Relaxed structures: Pnma PtGe(011) on P63mc BeO(10-10)

2 cells of PtGe(011) on 7 of BeO(10-10), with [1-11] along [1-21-6]; the film is strained by +0.8% and −0.8% in the plane and −0.2% along its normal. The learned potential PET-MAD placed the film on the substrate, for up to three pairs of terminations. DFT then relaxed up to 6 Å on each side of the interface, with the rest of the substrate held and the rest of the film rigid, and the same atoms of each slab alone.

The interface (98 Be, 32 Ge, 98 O and 32 Pt atoms), relaxed in r2SCAN+rVV10:
260
Lattice="2.6887 8.7324 0 -8.0661 4.3662 0 0 0 43.2" pbc="T T F"
O -2.69 2.743 7.533
O -0.001 2.743 7.533
O -5.379 7.109 7.533
O -2.69 7.109 7.533
O -0.001 7.109 7.533
O -5.379 11.476 7.533
O -2.69 11.476 7.533
Be -5.379 4.226 7.755
Be -2.69 4.226 7.755
Be -0.002 4.226 7.755
Be -5.379 8.592 7.755
Be -2.69 8.592 7.755
Be -0.002 8.593 7.755
Be -5.379 12.959 7.755
Be -4.034 2.197 8.167
Be -1.345 2.197 8.167
O -6.724 4.905 8.232
O -4.035 4.905 8.232
O -1.346 4.905 8.232
O 1.342 4.905 8.232
Be -6.723 6.563 8.167
Be -4.034 6.563 8.167
Be -1.345 6.563 8.167
Be 1.344 6.563 8.167
O -4.035 9.271 8.232
O -1.346 9.271 8.232
O 1.342 9.271 8.232
Be -4.034 10.929 8.167
O -4.034 2.722 9.825
O -1.345 2.722 9.825
O -6.723 7.088 9.825
O -4.034 7.088 9.825
O -1.345 7.088 9.825
O 1.343 7.088 9.825
O -4.034 11.454 9.825
Be -6.722 4.351 9.856
Be -4.033 4.351 9.856
Be -1.344 4.351 9.856
Be -6.722 8.717 9.856
Be -4.033 8.717 9.856
Be -1.344 8.718 9.856
Be 1.344 8.717 9.856
O 0 0.537 10.584
Be -2.689 2.193 10.577
Be 0 2.193 10.577
O -5.377 4.903 10.584
O -2.689 4.903 10.584
O 0 4.903 10.584
Be -5.378 6.559 10.577
Be -2.689 6.559 10.577
Be 0 6.559 10.577
O -5.377 9.27 10.584
O -2.689 9.27 10.584
O 0 9.27 10.584
Be -5.378 10.925 10.577
Be -2.689 10.925 10.577
Be 0 0 12.138
O -2.689 2.716 12.138
O 0 2.716 12.138
Be -5.377 4.366 12.138
Be -2.689 4.366 12.138
Be 0 4.366 12.138
O -5.377 7.082 12.138
O -2.689 7.082 12.138
O 0 7.082 12.138
Be -5.377 8.732 12.138
Be -2.689 8.732 12.138
Be 0 8.732 12.138
O -5.377 11.448 12.138
O -2.689 11.448 12.138
Be -4.033 2.183 12.914
Be -1.344 2.183 12.914
O -6.722 4.899 12.914
O -4.033 4.899 12.914
O -1.344 4.899 12.914
O 1.344 4.899 12.914
Be -6.722 6.549 12.914
Be -4.033 6.549 12.914
Be -1.344 6.549 12.914
Be 1.344 6.549 12.914
O -4.033 9.265 12.914
O -1.344 9.265 12.914
O 1.344 9.265 12.914
Be -4.033 10.915 12.914
O -4.033 2.716 14.466
O -1.344 2.716 14.466
Be -6.722 4.366 14.466
Be -4.033 4.366 14.466
Be -1.344 4.366 14.466
Be 1.344 4.366 14.466
O -6.722 7.082 14.466
O -4.033 7.082 14.466
O -1.344 7.082 14.466
O 1.344 7.082 14.466
Be -4.033 8.732 14.466
Be -1.344 8.732 14.466
Be 1.344 8.732 14.466
O -4.033 11.448 14.466
O 0 0.533 15.243
Be -2.689 2.183 15.243
Be 0 2.183 15.243
O -5.377 4.899 15.243
O -2.689 4.899 15.243
O 0 4.899 15.243
Be -5.377 6.549 15.243
Be -2.689 6.549 15.243
Be 0 6.549 15.243
O -5.377 9.265 15.243
O -2.689 9.265 15.243
O 0 9.265 15.243
Be -5.377 10.915 15.243
Be -2.689 10.915 15.243
Be 0 0 16.795
O -2.689 2.716 16.795
O 0 2.716 16.795
Be -5.377 4.366 16.795
Be -2.689 4.366 16.795
Be 0 4.366 16.795
O -5.377 7.082 16.795
O -2.689 7.082 16.795
O 0 7.082 16.795
Be -5.377 8.732 16.795
Be -2.689 8.732 16.795
Be 0 8.732 16.795
O -5.377 11.448 16.795
O -2.689 11.448 16.795
Be -4.033 2.183 17.571
Be -1.344 2.183 17.571
O -6.722 4.899 17.571
O -4.033 4.899 17.571
O -1.344 4.899 17.571
O 1.344 4.899 17.571
Be -6.722 6.549 17.571
Be -4.033 6.549 17.571
Be -1.344 6.549 17.571
Be 1.344 6.549 17.571
O -4.033 9.265 17.571
O -1.344 9.265 17.571
O 1.344 9.265 17.571
Be -4.033 10.915 17.571
O -4.027 2.712 19.132
O -1.336 2.716 19.136
Be -6.723 4.376 19.131
Be -4.034 4.372 19.13
Be -1.34 4.371 19.132
O -6.73 7.081 19.135
O -4.035 7.084 19.13
O -1.338 7.081 19.127
O 1.343 7.081 19.13
Be -6.721 8.73 19.132
Be -4.028 8.736 19.133
Be -1.348 8.741 19.131
Be 1.342 8.741 19.13
O -4.038 11.45 19.125
O -0.02 0.539 19.917
Be -2.684 2.176 19.893
Be -0.002 2.176 19.895
O -5.388 4.9 19.864
O -2.675 4.899 19.865
O 0.019 4.897 19.922
Be -5.379 6.529 19.882
Be -2.692 6.535 19.881
Be -0.006 6.534 19.863
O -5.391 9.27 19.902
O -2.688 9.264 19.876
O 0.012 9.264 19.905
Be -5.372 10.903 19.855
Be -2.681 10.897 19.88
O -2.662 2.704 21.476
O 0.004 2.722 21.544
Be -8.024 4.38 21.52
Be -5.385 4.369 21.503
Be -2.68 4.378 21.493
O -5.389 7.096 21.467
O -2.672 7.09 21.467
O 0 7.097 21.48
Be -5.328 8.727 21.502
Be -2.685 8.745 21.54
Be -0.055 8.756 21.491
O -2.704 11.449 21.459
O -5.381 11.466 21.473
Be -0.036 4.369 21.553
Be -1.356 6.44 22.045
Be 1.344 6.495 21.983
Be -4.025 10.807 22.026
Be -1.348 2.139 22.149
O -4.032 4.912 22.055
Be -6.698 6.429 22.089
Be -4.017 6.444 22.099
O -4.034 9.307 22.149
Be -1.361 10.843 22.139
O -6.721 4.924 22.166
O -1.346 4.938 22.174
O -1.346 9.297 22.161
O 1.364 4.967 22.274
O 1.329 9.274 22.298
Ge -3.755 3.112 24.309
Ge 1.088 8.85 24.272
Ge -6.421 9.475 24.312
Ge -4.285 6.634 24.391
Pt -5.288 11.585 25.13
Pt -0.058 6.744 25.232
Pt -6.586 7.203 25.212
Pt -1.447 2.39 25.251
Pt -2.524 5.058 25.308
Pt -1.147 9.44 25.266
Pt -5.436 4.606 25.512
Pt -4.227 8.937 25.518
Ge -0.307 4.41 26.217
Ge -7.741 5.199 26.188
Ge -2.314 7.436 26.213
Ge -3.002 10.961 26.189
Ge -3.715 4.943 27.431
Ge 1.666 7.109 27.375
Ge -5.648 7.962 27.425
Ge -0.29 10.158 27.406
Pt -0.539 7.804 28.242
Pt -1.861 3.449 28.25
Pt -5.948 5.62 28.292
Pt -4.549 10.012 28.282
Pt -0.748 0.74 28.506
Pt -4.827 2.899 28.538
Pt 0.553 5.093 28.54
Pt -3.42 7.282 28.569
Ge 0.383 2.756 29.477
Ge -1.668 5.749 29.474
Ge -2.305 9.305 29.477
Ge -4.357 12.298 29.474
Ge -2.947 3.226 30.503
Ge -5.001 6.221 30.5
Ge 0.376 8.404 30.5
Ge -5.636 9.775 30.503
Pt -1.161 1.699 31.413
Pt -5.195 3.885 31.412
Pt 0.183 6.068 31.412
Pt -3.85 8.248 31.413
Pt -2.76 5.5 31.705
Pt -6.732 7.715 31.709
Pt -1.355 9.898 31.709
Pt -5.449 12.049 31.705
Ge -0.902 4.028 32.603
Ge -7.019 5.362 32.599
Ge -1.642 7.545 32.599
Ge -3.59 10.577 32.603
Ge -2.267 1.548 33.748
Ge -4.304 4.541 33.749
Ge 1.073 6.724 33.749
Ge -4.955 8.097 33.748
Pt 0.816 4.356 34.533
Pt -3.104 6.585 34.53
Pt 2.274 8.768 34.53
Pt -1.872 10.905 34.533
Pt -2.064 3.893 34.763
Pt -6.104 6.078 34.765
Pt -0.727 8.261 34.765
Pt -4.752 10.443 34.763
Ge -0.332 2.309 35.691
Ge -6.219 3.736 35.689
Ge -0.841 5.919 35.689
Ge -3.021 8.858 35.691

The strained slab of Pnma PtGe(011) alone (32 Ge and 32 Pt atoms), relaxed in r2SCAN+rVV10:
64
Lattice="2.6887 8.7324 0 -8.0661 4.3662 0 0 0 25.6" pbc="T T F"
Ge -3.69 3.017 7.032
Ge -4.301 6.589 7.033
Ge 1.076 8.772 7.033
Ge -6.378 9.566 7.032
Pt -2.555 5.029 8.083
Pt -6.528 7.237 8.079
Pt -1.15 9.42 8.079
Pt -5.243 11.578 8.083
Pt -1.494 2.372 8.248
Pt -5.417 4.602 8.248
Pt -0.04 6.785 8.248
Pt -4.183 8.921 8.248
Ge -0.282 4.413 8.986
Ge -7.717 5.217 8.985
Ge -2.34 7.4 8.985
Ge -2.971 10.963 8.986
Ge -3.717 4.923 10.22
Ge 1.66 7.107 10.219
Ge -5.624 7.971 10.218
Ge -0.247 10.154 10.218
Pt -1.86 3.461 11.085
Pt -5.92 5.632 11.082
Pt -0.543 7.815 11.082
Pt -4.549 10.01 11.085
Pt -0.716 0.735 11.344
Pt -4.821 2.889 11.346
Pt 0.557 5.072 11.346
Pt -3.405 7.284 11.344
Ge 0.395 2.753 12.288
Ge -1.656 5.747 12.285
Ge -2.293 9.303 12.288
Ge -4.345 12.296 12.285
Ge -2.935 3.223 13.315
Ge -4.989 6.218 13.312
Ge 0.388 8.402 13.312
Ge -5.624 9.773 13.315
Pt -1.149 1.696 14.225
Pt -5.183 3.882 14.224
Pt 0.195 6.065 14.224
Pt -3.838 8.246 14.225
Pt -2.749 5.497 14.517
Pt -6.721 7.712 14.52
Pt -1.343 9.895 14.52
Pt -5.437 12.047 14.517
Ge -0.89 4.025 15.414
Ge -7.007 5.359 15.411
Ge -1.63 7.542 15.411
Ge -3.578 10.575 15.414
Ge -2.255 1.545 16.56
Ge -4.292 4.539 16.561
Ge 1.085 6.722 16.561
Ge -4.944 8.094 16.56
Pt 0.828 4.354 17.345
Pt -3.092 6.582 17.341
Pt 2.286 8.765 17.341
Pt -1.861 10.903 17.345
Pt -2.052 3.891 17.574
Pt -6.092 6.075 17.576
Pt -0.715 8.258 17.576
Pt -4.74 10.44 17.574
Ge -0.32 2.306 18.503
Ge -6.207 3.733 18.501
Ge -0.829 5.917 18.501
Ge -3.009 8.855 18.503
